Relaxed point defects in Mg4Te2SeS (I-42m)

Each is one defect in a periodic cell, named by the atoms that it adds and removes. Nearby atoms may have rearranged, and its site needn't be the most stable one. Unless it was free, the lattice is the bulk crystal's, which may come from another functional.

N in place of one Te atom (Mg64NS16Se16Te31, charge -1), relaxed in r2SCAN+rVV10:
128
Lattice="0 -12.259 -12.1312 -12.259 0 -12.1312 12.259 0 -12.1312" pbc="T T T"
Se -0.011 -12.161 -36.253
Te 2.969 -12.184 -33.302
Mg 1.094 -10.409 -32.141
S -0.002 -12.148 -30.459
S -6.122 -12.252 -30.323
S 6.113 -12.246 -30.322
Mg 4.564 -10.729 -29.063
Mg 1.468 -7.632 -29.055
Mg -1.483 -10.765 -29.046
Te 3.055 -12.251 -27.319
Te 9.203 -12.253 -27.266
Te -3.062 -12.24 -27.304
Te -0.006 -9.196 -27.308
Te 6.134 -9.239 -27.291
Te 3.044 -6.152 -27.315
Mg -4.574 -10.671 -25.61
Mg 1.572 -10.674 -25.616
Mg -1.584 -7.72 -25.612
Mg 4.553 -7.722 -25.62
Mg 1.576 -4.541 -25.619
Mg 7.806 -10.631 -25.515
Se 6.144 -12.242 -24.267
S -3.076 -9.196 -24.264
S 3.064 -9.199 -24.268
Se 0.001 -6.133 -24.264
Se 6.129 -6.139 -24.255
S -3.045 -3.05 -24.258
S 3.06 -3.068 -24.255
S -9.313 -9.196 -24.116
S 9.308 -9.198 -24.123
Mg -7.763 -10.697 -22.897
Mg -1.592 -10.678 -22.924
Mg 4.556 -10.673 -22.921
Mg -4.563 -7.716 -22.92
Mg 1.584 -7.717 -22.925
Mg 7.751 -7.704 -22.906
Mg -1.573 -4.541 -22.916
Mg 4.55 -4.548 -22.913
Mg 1.595 -1.548 -22.911
Mg 11.049 -10.296 -22.448
Te 9.282 -12.165 -21.267
Te -6.146 -9.195 -21.227
Te -0.004 -9.197 -21.226
Te 6.14 -9.201 -21.223
Te 9.283 -6.216 -21.182
Te -3.067 -6.133 -21.228
Te 3.064 -6.14 -21.222
Te 0.008 -3.065 -21.222
Te 6.126 -3.071 -21.2
Mg 11.155 -7.989 -20.009
Mg -4.661 -10.771 -19.534
Mg 1.483 -10.779 -19.526
Mg 7.66 -10.785 -19.533
Mg -7.667 -7.602 -19.544
Mg -1.484 -7.612 -19.526
Mg 4.658 -7.625 -19.53
Mg 7.657 -4.694 -19.538
Mg -4.658 -4.644 -19.539
Mg 1.48 -4.649 -19.524
Mg -1.492 -1.449 -19.544
Mg 4.601 -1.448 -19.533
Se -9.308 -9.21 -18.334
Se 9.296 -9.176 -18.319
Se -3.068 -9.196 -18.189
Se 3.065 -9.196 -18.183
S -6.143 -6.134 -18.204
S -0.002 -6.134 -18.179
S 6.142 -6.148 -18.189
Se -3.065 -3.064 -18.198
Se 3.053 -3.064 -18.18
Se 9.204 -3.076 -18.187
Mg 7.684 -7.658 -16.914
Mg -7.625 -4.655 -16.858
Mg 10.82 -4.743 -16.948
Mg -4.645 -1.481 -16.85
Mg 1.439 -1.392 -16.942
Mg -1.477 -10.775 -16.839
Mg 4.659 -10.77 -16.83
Mg -4.668 -7.62 -16.845
Mg 1.478 -7.62 -16.828
Mg 4.647 -4.663 -16.842
Mg -1.481 -4.64 -16.834
Mg 7.615 -1.471 -16.848
Te 9.204 -6.133 -15.184
Te -6.137 -3.071 -15.165
Te 0.035 -3.054 -15.167
Te 6.131 -3.063 -15.16
Te 12.215 -3.077 -15.17
Te 3.048 -12.249 -15.147
Te -0.001 -9.2 -15.14
Te 6.109 -9.146 -15.144
Te -3.058 -6.153 -15.149
Te 3.057 -6.137 -15.128
Mg -4.55 -4.559 -13.473
Mg 7.726 -4.543 -13.471
Mg -7.72 -1.584 -13.469
Mg -1.588 -1.593 -13.486
Mg 4.541 -1.572 -13.474
Mg 1.568 -10.678 -13.402
Mg -1.569 -7.718 -13.406
Mg 4.448 -7.748 -13.362
Mg 1.535 -4.616 -13.397
Mg 10.729 -1.507 -13.394
Se 6.12 -6.131 -12.132
S -3.071 -3.074 -12.129
S 3.05 -3.069 -12.133
Se -6.145 -0.003 -12.118
Se -0.011 0 -12.135
Se 0.013 -6.234 -11.999
Mg -1.599 -4.596 -10.79
Mg 4.508 -4.577 -10.782
Mg -4.558 -1.594 -10.783
Mg 1.567 -1.589 -10.791
Mg 7.762 -1.53 -10.781
Mg 1.207 -8.095 -10.32
Te 2.981 -6.216 -9.154
N -0.002 -9.195 -9.099
Te -0.009 -3.076 -9.103
Te 6.134 -3.055 -9.118
Te -3.071 -0.003 -9.093
Te 3.061 -0.003 -9.099
Mg 1.492 -4.692 -7.426
Mg -1.479 -1.494 -7.401
Mg 4.655 -1.481 -7.404
S -0.004 -6.245 -6.21
Se 3.06 -3.071 -6.076
S 0 -0.005 -6.058
Mg 1.475 -1.5 -4.71

N in place of one Te atom (Mg64NS16Se16Te31, charge +1), loosely relaxed in r2SCAN+rVV10:
128
Lattice="0 -12.259 -12.1312 -12.259 0 -12.1312 12.259 0 -12.1312" pbc="T T T"
Mg 1.796 -11.122 -31.341
Se -2.963 -9.237 -30.328
Se 3.064 -9.219 -30.29
S 0.023 -6.242 -30.331
Mg 4.72 -10.866 -28.979
Mg -1.462 -10.828 -28.909
Mg 1.491 -7.645 -28.904
Te 3.052 -6.115 -27.269
Te -6.194 -9.181 -27.182
Te 0.008 -9.232 -27.234
Te -3.054 -6.155 -27.207
Te -0.017 -3.033 -27.196
Mg 7.721 -10.78 -25.688
Mg 1.61 -10.735 -25.585
Mg 4.528 -7.752 -25.633
Mg -4.591 -10.691 -25.54
Mg -1.572 -7.745 -25.527
Mg 1.583 -4.535 -25.538
S 3.086 -9.232 -24.264
S -3.078 -9.226 -24.219
Se 0.015 -6.146 -24.223
S -3.047 -3.025 -24.22
S 3.049 -3.029 -24.203
Se 12.163 -12.01 -24.031
Mg 7.648 -7.816 -23.166
Mg -1.582 -10.714 -22.911
Mg 4.577 -10.704 -22.922
Mg -7.817 -10.594 -22.925
Mg 1.595 -7.754 -22.918
Mg -4.572 -7.72 -22.909
Mg 4.542 -4.56 -22.934
Mg -1.581 -4.542 -22.91
Mg 1.505 -1.494 -22.94
Mg 10.625 -10.009 -22.599
Te 6.206 -9.199 -21.27
Te 9.324 -12.099 -21.238
Te -6.15 -9.22 -21.218
Te 0 -9.224 -21.226
Te 3.102 -6.171 -21.24
Te -3.085 -6.122 -21.233
Te 6.339 -3.296 -21.229
Te 0.018 -3.058 -21.229
Te 3.133 -0.071 -21.207
Mg -4.639 -10.814 -19.553
Mg 11.075 -7.929 -19.576
Mg 4.687 -7.672 -19.564
Mg -7.654 -7.619 -19.579
Mg -1.493 -7.62 -19.561
Mg 1.511 -4.677 -19.573
Mg 4.787 -1.631 -19.577
Mg -1.494 -1.484 -19.564
Mg 1.498 -10.804 -19.545
Mg 7.632 -10.799 -19.513
Mg -4.683 -4.642 -19.548
Mg 7.773 -4.807 -19.436
S 6.107 -12.234 -18.182
Se -3.08 -9.214 -18.23
Se 3.094 -9.22 -18.221
S 6.258 -6.261 -18.203
S -6.194 -6.131 -18.233
S 0.006 -6.133 -18.242
Se 9.319 -3.201 -18.203
Se 3.152 -3.143 -18.222
Se -3.092 -3.036 -18.231
S 6.184 -0.095 -18.217
S 0.015 -0.064 -18.142
Mg -1.481 -10.799 -16.915
Mg -4.691 -7.631 -16.932
Mg 1.492 -7.622 -16.914
Mg 4.747 -4.739 -16.879
Mg -7.646 -4.647 -16.866
Mg -1.493 -4.648 -16.935
Mg 7.686 -1.588 -16.882
Mg -4.675 -1.478 -16.863
Mg 4.631 -10.771 -16.796
Mg 10.861 -4.741 -16.753
Mg 1.548 -1.612 -16.843
Mg 7.687 -7.717 -16.749
Te -3.124 -6.104 -15.278
Te -6.124 -9.218 -15.193
Te 0.012 -9.221 -15.247
Te 3.118 -6.184 -15.221
Te -0.022 -3.102 -15.195
Te 6.17 -3.116 -15.175
Te -6.191 -3.033 -15.179
Te 3.085 -0.057 -15.177
Te 3.003 -12.206 -15.088
Te -3.117 -0.002 -15.139
Mg -1.622 -7.716 -13.654
Mg -4.569 -4.535 -13.555
Mg 1.678 -4.542 -13.577
Mg -1.579 -1.583 -13.507
Mg 4.594 -1.631 -13.466
Mg 1.505 -10.608 -13.375
Mg 7.71 -4.543 -13.389
Mg -7.75 -1.556 -13.448
Mg 4.38 -7.74 -13.318
Mg 10.713 -1.447 -13.33
Se 0.016 -6.117 -12.378
S -3.081 -9.222 -12.313
Se -6.145 -6.116 -12.197
S -3.083 -3.079 -12.188
Se 6.076 -6.144 -12.092
S 3.081 -3.094 -12.141
Se -6.185 -0.002 -12.057
Se 0.001 -0.041 -12.133
Se 6.16 -0.029 -12.135
S 2.807 -9.11 -11.915
Mg -1.473 -4.535 -11.034
Mg -4.54 -1.6 -10.811
Mg 1.585 -1.625 -10.802
Mg 4.47 -4.611 -10.736
Mg 7.773 -1.523 -10.727
Mg 0.854 -7.638 -10.487
Te -2.466 -6.737 -9.575
N -0.91 -8.28 -9.47
Te 2.882 -6.269 -9.122
Te -0.013 -3.157 -9.149
Te 6.102 -3.052 -9.11
Te -3.057 -0.057 -9.093
Te 3.064 -0.023 -9.124
Mg 1.483 -4.675 -7.379
Mg -1.426 -1.533 -7.441
Mg 4.629 -1.477 -7.39
Se 3.024 -3.053 -6.055
S 0.017 -0.044 -6.087
Mg 1.468 -1.477 -4.664
Te -3.011 -0.072 -3.088
